Relaxed structures from a DFT study of a 5-layer stack of WS2 in AbA BaB AcA BaB AbA stacking; sites lettered from the bottom, anions in capitals

They can include metastable forms, forms that only their symmetry keeps from distorting, and reference structures, such as a clean host or a free molecule. Many lattices were held, and may come from another functional.

A free-standing sheet (10 S and 5 W atoms), relaxed in r2SCAN+rVV10:
15
Lattice="2.7482 -1.5867 0 2.7482 1.5867 0 0 0 43" pbc="T T F"
S 0 0 7.422
W 1.832 0 8.987
S 0 0 10.552
S 1.832 0 13.688
W 0 0 15.253
S 1.832 0 16.818
S 0 0 19.935
W 3.664 0 21.5
S 0 0 23.065
S 1.832 0 26.182
W 0 0 27.747
S 1.832 0 29.312
S 0 0 32.448
W 1.832 0 34.013
S 0 0 35.578

A free-standing sheet (10 S and 5 W atoms), relaxed in rev-vdW-DF2:
15
Lattice="2.7455 -1.5851 0 2.7455 1.5851 0 0 0 43" pbc="T T F"
S 0 0 7.497
W 1.83 0 9.075
S 0 0 10.655
S 1.83 0 13.711
W 0 0 15.291
S 1.83 0 16.871
S 0 0 19.921
W 3.661 0 21.5
S 0 0 23.079
S 1.83 0 26.129
W 0 0 27.709
S 1.83 0 29.289
S 0 0 32.345
W 1.83 0 33.925
S 0 0 35.503

A free-standing sheet (10 S and 5 W atoms), relaxed in optB86b-vdW:
15
Lattice="2.7439 -1.5842 0 2.7439 1.5842 0 0 0 43" pbc="T T F"
S 0 0 7.457
W 1.829 0 9.036
S 0 0 10.616
S 1.829 0 13.693
W 0 0 15.273
S 1.829 0 16.853
S 0 0 19.92
W 3.659 0 21.5
S 0 0 23.08
S 1.829 0 26.147
W 0 0 27.727
S 1.829 0 29.307
S 0 0 32.384
W 1.829 0 33.964
S 0 0 35.543

A free-standing sheet (10 S and 5 W atoms), relaxed in LDA:
15
Lattice="2.7114 -1.5654 0 2.7114 1.5654 0 0 0 43" pbc="T T F"
S 0 0 7.78
W 1.808 0 9.344
S 0 0 10.911
S 1.808 0 13.86
W 0 0 15.426
S 1.808 0 16.993
S 0 0 19.934
W 3.615 0 21.5
S 0 0 23.066
S 1.808 0 26.007
W 0 0 27.574
S 1.808 0 29.14
S 0 0 32.089
W 1.808 0 33.656
S 0 0 35.22
